Relaxed structures from a DFT study of C2H2 adsorbed on Ru(0001) precovered with 3.9 O per nm²

They can include metastable forms and reference structures, such as a clean host or a free molecule. Learned potentials proposed many of the starting structures, and made any amorphous part.

A slab (C2H2O4Ru64), relaxed in rev-vdW-DF2 with the first 32 atoms held:
72
Lattice="10.8425 0 0 -5.4212 9.3898 0 0 0 22.5" pbc="T T F"
Ru 0 1.565 6
Ru 2.711 1.565 6
Ru 5.421 1.565 6
Ru 8.132 1.565 6
Ru -1.355 3.912 6
Ru 1.355 3.912 6
Ru 4.066 3.912 6
Ru 6.777 3.912 6
Ru -2.711 6.26 6
Ru 0 6.26 6
Ru 2.711 6.26 6
Ru 5.421 6.26 6
Ru -4.066 8.607 6
Ru -1.355 8.607 6
Ru 1.355 8.607 6
Ru 4.066 8.607 6
Ru 1.355 0.783 8.138
Ru 4.066 0.783 8.138
Ru 6.777 0.783 8.138
Ru 9.487 0.783 8.138
Ru 0 3.13 8.138
Ru 2.711 3.13 8.138
Ru 5.421 3.13 8.138
Ru 8.132 3.13 8.138
Ru -1.355 5.477 8.138
Ru 1.355 5.477 8.138
Ru 4.066 5.477 8.138
Ru 6.777 5.477 8.138
Ru -2.711 7.825 8.138
Ru 0 7.825 8.138
Ru 2.711 7.825 8.138
Ru 5.421 7.825 8.138
Ru 5.426 6.251 10.241
Ru 5.424 1.543 10.255
Ru 0 1.555 10.275
Ru 2.722 1.557 10.255
Ru 8.134 1.554 10.255
Ru -1.365 3.924 10.272
Ru 1.369 3.923 10.27
Ru 4.051 3.932 10.293
Ru 6.794 3.93 10.295
Ru -2.726 6.258 10.265
Ru 0.005 6.26 10.255
Ru 2.732 6.256 10.263
Ru -4.085 8.622 10.291
Ru -1.338 8.614 10.287
Ru 1.337 8.617 10.287
Ru 4.089 8.624 10.292
Ru 0.002 3.229 12.347
Ru -2.686 7.841 12.3
Ru 2.689 7.842 12.299
Ru 4.1 0.726 12.438
Ru 6.744 0.731 12.437
Ru 1.271 0.758 12.388
Ru 9.581 0.751 12.393
Ru 2.708 3.201 12.386
Ru 5.42 3.15 12.366
Ru 8.135 3.197 12.388
Ru 3.997 5.425 12.388
Ru 6.854 5.42 12.389
Ru -1.446 5.473 12.411
Ru 1.452 5.47 12.411
Ru -0.001 7.814 12.383
Ru 5.422 7.913 12.394
O 5.428 6.252 13.517
O 2.631 1.589 13.557
O 8.222 1.583 13.556
O 5.424 1.642 13.655
C 0.003 6.183 13.848
C -0.002 4.762 13.889
H 0.008 6.77 14.779
H -0.004 4.236 14.853

A slab (C2H2O4Ru64), relaxed in rev-vdW-DF2 with the first 32 atoms held:
72
Lattice="10.8425 0 0 -5.4212 9.3898 0 0 0 22.5" pbc="T T F"
Ru 0 1.565 6
Ru 2.711 1.565 6
Ru 5.421 1.565 6
Ru 8.132 1.565 6
Ru -1.355 3.912 6
Ru 1.355 3.912 6
Ru 4.066 3.912 6
Ru 6.777 3.912 6
Ru -2.711 6.26 6
Ru 0 6.26 6
Ru 2.711 6.26 6
Ru 5.421 6.26 6
Ru -4.066 8.607 6
Ru -1.355 8.607 6
Ru 1.355 8.607 6
Ru 4.066 8.607 6
Ru 1.355 0.783 8.138
Ru 4.066 0.783 8.138
Ru 6.777 0.783 8.138
Ru 9.487 0.783 8.138
Ru 0 3.13 8.138
Ru 2.711 3.13 8.138
Ru 5.421 3.13 8.138
Ru 8.132 3.13 8.138
Ru -1.355 5.477 8.138
Ru 1.355 5.477 8.138
Ru 4.066 5.477 8.138
Ru 6.777 5.477 8.138
Ru -2.711 7.825 8.138
Ru 0 7.825 8.138
Ru 2.711 7.825 8.138
Ru 5.421 7.825 8.138
Ru 2.719 1.567 10.24
Ru 5.418 1.545 10.298
Ru 0.002 1.554 10.279
Ru 8.144 1.569 10.251
Ru -1.374 3.908 10.276
Ru 1.377 3.912 10.273
Ru 4.046 3.922 10.292
Ru 6.798 3.926 10.255
Ru -2.733 6.263 10.267
Ru 0.005 6.261 10.251
Ru 2.721 6.259 10.258
Ru 5.435 6.252 10.257
Ru -4.08 8.625 10.294
Ru -1.338 8.609 10.287
Ru 1.339 8.602 10.281
Ru 4.086 8.626 10.293
Ru -0.019 3.22 12.348
Ru -2.706 7.799 12.306
Ru 2.698 7.819 12.297
Ru 4.157 0.733 12.391
Ru 6.708 0.706 12.384
Ru 9.575 0.749 12.393
Ru 1.282 0.756 12.393
Ru 5.401 3.126 12.366
Ru 2.746 3.194 12.391
Ru 8.127 3.154 12.431
Ru 1.43 5.447 12.408
Ru -1.386 5.483 12.384
Ru 3.975 5.455 12.383
Ru 6.833 5.469 12.436
Ru -0.015 7.855 12.395
Ru 5.42 7.924 12.391
O 2.732 1.55 13.532
O 5.35 6.321 13.543
O 8.142 1.451 13.556
O 6.7 3.863 13.665
C -0.004 4.774 13.898
C 0.022 6.197 13.852
H 0.035 6.786 14.781
H -0.015 4.245 14.861

A slab (C2H2O4Ru64), relaxed in rev-vdW-DF2 with the first 32 atoms held:
72
Lattice="10.8425 0 0 -5.4212 9.3898 0 0 0 22.5" pbc="T T F"
Ru 0 1.565 6
Ru 2.711 1.565 6
Ru 5.421 1.565 6
Ru 8.132 1.565 6
Ru -1.355 3.912 6
Ru 1.355 3.912 6
Ru 4.066 3.912 6
Ru 6.777 3.912 6
Ru -2.711 6.26 6
Ru 0 6.26 6
Ru 2.711 6.26 6
Ru 5.421 6.26 6
Ru -4.066 8.607 6
Ru -1.355 8.607 6
Ru 1.355 8.607 6
Ru 4.066 8.607 6
Ru 1.355 0.783 8.138
Ru 4.066 0.783 8.138
Ru 6.777 0.783 8.138
Ru 9.487 0.783 8.138
Ru 0 3.13 8.138
Ru 2.711 3.13 8.138
Ru 5.421 3.13 8.138
Ru 8.132 3.13 8.138
Ru -1.355 5.477 8.138
Ru 1.355 5.477 8.138
Ru 4.066 5.477 8.138
Ru 6.777 5.477 8.138
Ru -2.711 7.825 8.138
Ru 0 7.825 8.138
Ru 2.711 7.825 8.138
Ru 5.421 7.825 8.138
Ru 8.136 1.546 10.221
Ru 2.715 1.562 10.236
Ru 0.018 6.266 10.221
Ru 5.417 6.262 10.237
Ru 0.004 1.541 10.288
Ru 5.43 1.541 10.295
Ru -1.374 3.923 10.286
Ru 1.378 3.921 10.288
Ru 4.045 3.925 10.29
Ru 6.81 3.916 10.292
Ru -2.698 6.229 10.292
Ru 2.717 6.229 10.288
Ru -4.087 8.619 10.29
Ru -1.33 8.611 10.295
Ru 1.328 8.623 10.288
Ru 4.096 8.617 10.288
Ru -0.002 3.131 12.305
Ru 5.401 3.125 12.31
Ru -2.716 7.845 12.31
Ru 2.706 7.827 12.297
Ru 1.269 0.74 12.393
Ru 4.147 0.736 12.391
Ru 6.7 0.743 12.394
Ru 9.558 0.744 12.39
Ru 2.704 3.226 12.393
Ru 1.424 5.435 12.39
Ru 3.983 5.438 12.393
Ru -0.004 7.91 12.394
Ru 5.414 7.916 12.393
Ru 8.12 3.176 12.451
Ru -1.402 5.465 12.451
Ru 6.813 5.456 12.476
O 2.71 1.565 13.524
O 8.141 1.463 13.572
O 0.093 6.303 13.572
O 5.31 6.324 13.573
C 7.546 4.231 14.106
C -2.602 5.434 14.106
H 6.967 3.811 14.939
H -2.528 6.145 14.94

A slab (C2H2O4Ru64), relaxed in rev-vdW-DF2 with the first 32 atoms held:
72
Lattice="10.8425 0 0 -5.4212 9.3898 0 0 0 22.5" pbc="T T F"
Ru 0 1.565 6
Ru 2.711 1.565 6
Ru 5.421 1.565 6
Ru 8.132 1.565 6
Ru -1.355 3.912 6
Ru 1.355 3.912 6
Ru 4.066 3.912 6
Ru 6.777 3.912 6
Ru -2.711 6.26 6
Ru 0 6.26 6
Ru 2.711 6.26 6
Ru 5.421 6.26 6
Ru -4.066 8.607 6
Ru -1.355 8.607 6
Ru 1.355 8.607 6
Ru 4.066 8.607 6
Ru 1.355 0.783 8.138
Ru 4.066 0.783 8.138
Ru 6.777 0.783 8.138
Ru 9.487 0.783 8.138
Ru 0 3.13 8.138
Ru 2.711 3.13 8.138
Ru 5.421 3.13 8.138
Ru 8.132 3.13 8.138
Ru -1.355 5.477 8.138
Ru 1.355 5.477 8.138
Ru 4.066 5.477 8.138
Ru 6.777 5.477 8.138
Ru -2.711 7.825 8.138
Ru 0 7.825 8.138
Ru 2.711 7.825 8.138
Ru 5.421 7.825 8.138
Ru 2.718 1.564 10.24
Ru 8.139 1.569 10.237
Ru -2.725 6.258 10.237
Ru 5.423 1.541 10.295
Ru 0 1.554 10.279
Ru -1.375 3.933 10.294
Ru 1.378 3.912 10.265
Ru 4.041 3.927 10.281
Ru 6.798 3.929 10.289
Ru 5.43 6.246 10.255
Ru 0 6.253 10.263
Ru 2.733 6.256 10.261
Ru -4.074 8.626 10.302
Ru -1.344 8.609 10.295
Ru 1.347 8.622 10.281
Ru 4.071 8.63 10.29
Ru 5.428 3.152 12.298
Ru 2.697 7.822 12.3
Ru 4.144 0.714 12.393
Ru 6.689 0.741 12.396
Ru 1.281 0.751 12.391
Ru 9.572 0.766 12.398
Ru 8.102 3.139 12.382
Ru -0.002 3.232 12.35
Ru 2.741 3.188 12.39
Ru 1.46 5.448 12.389
Ru 3.984 5.43 12.383
Ru 6.807 5.427 12.438
Ru -2.716 7.844 12.372
Ru 0.031 7.867 12.377
Ru 5.391 7.924 12.388
Ru -1.408 5.454 12.486
O 2.73 1.548 13.534
O 5.321 6.291 13.543
O 8.12 1.527 13.556
O -2.761 6.373 13.683
C 0.118 6.154 13.825
C 0.056 4.73 13.913
H 0.055 6.779 14.73
H 0.036 4.234 14.893

A slab (C2H2O4Ru64), relaxed in rev-vdW-DF2 with the first 32 atoms held:
72
Lattice="10.8425 0 0 -5.4212 9.3898 0 0 0 22.5" pbc="T T F"
Ru 0 1.565 6
Ru 2.711 1.565 6
Ru 5.421 1.565 6
Ru 8.132 1.565 6
Ru -1.355 3.912 6
Ru 1.355 3.912 6
Ru 4.066 3.912 6
Ru 6.777 3.912 6
Ru -2.711 6.26 6
Ru 0 6.26 6
Ru 2.711 6.26 6
Ru 5.421 6.26 6
Ru -4.066 8.607 6
Ru -1.355 8.607 6
Ru 1.355 8.607 6
Ru 4.066 8.607 6
Ru 1.355 0.783 8.138
Ru 4.066 0.783 8.138
Ru 6.777 0.783 8.138
Ru 9.487 0.783 8.138
Ru 0 3.13 8.138
Ru 2.711 3.13 8.138
Ru 5.421 3.13 8.138
Ru 8.132 3.13 8.138
Ru -1.355 5.477 8.138
Ru 1.355 5.477 8.138
Ru 4.066 5.477 8.138
Ru 6.777 5.477 8.138
Ru -2.711 7.825 8.138
Ru 0 7.825 8.138
Ru 2.711 7.825 8.138
Ru 5.421 7.825 8.138
Ru -1.34 3.909 10.243
Ru 4.071 3.909 10.243
Ru -2.696 6.245 10.242
Ru 4.072 8.601 10.249
Ru -0.006 1.582 10.275
Ru 2.717 1.582 10.265
Ru 5.439 1.587 10.265
Ru 8.128 1.565 10.311
Ru 1.355 3.888 10.294
Ru 6.778 3.898 10.299
Ru -0.032 6.27 10.289
Ru 2.726 6.28 10.297
Ru 5.41 6.269 10.284
Ru -4.058 8.588 10.279
Ru -1.345 8.59 10.257
Ru 1.362 8.597 10.253
Ru 4.025 0.758 12.343
Ru 1.355 5.5 12.304
Ru 6.766 5.536 12.306
Ru 1.394 0.831 12.377
Ru 9.516 0.8 12.373
Ru 6.737 0.871 12.399
Ru 0.065 3.086 12.392
Ru 2.63 3.135 12.395
Ru 5.503 3.102 12.403
Ru 8.058 3.075 12.395
Ru 4.063 5.511 12.37
Ru -1.363 5.577 12.392
Ru -2.697 7.812 12.402
Ru -0.073 7.783 12.385
Ru 2.72 7.773 12.437
Ru 5.441 7.772 12.402
O -1.367 3.914 13.524
O 4.071 3.915 13.552
O 1.265 8.642 13.565
O 4.126 8.637 13.613
C 2.863 0.717 14.035
C -3.323 8.944 14.03
H 2.956 1.411 14.882
H -3.928 8.584 14.873
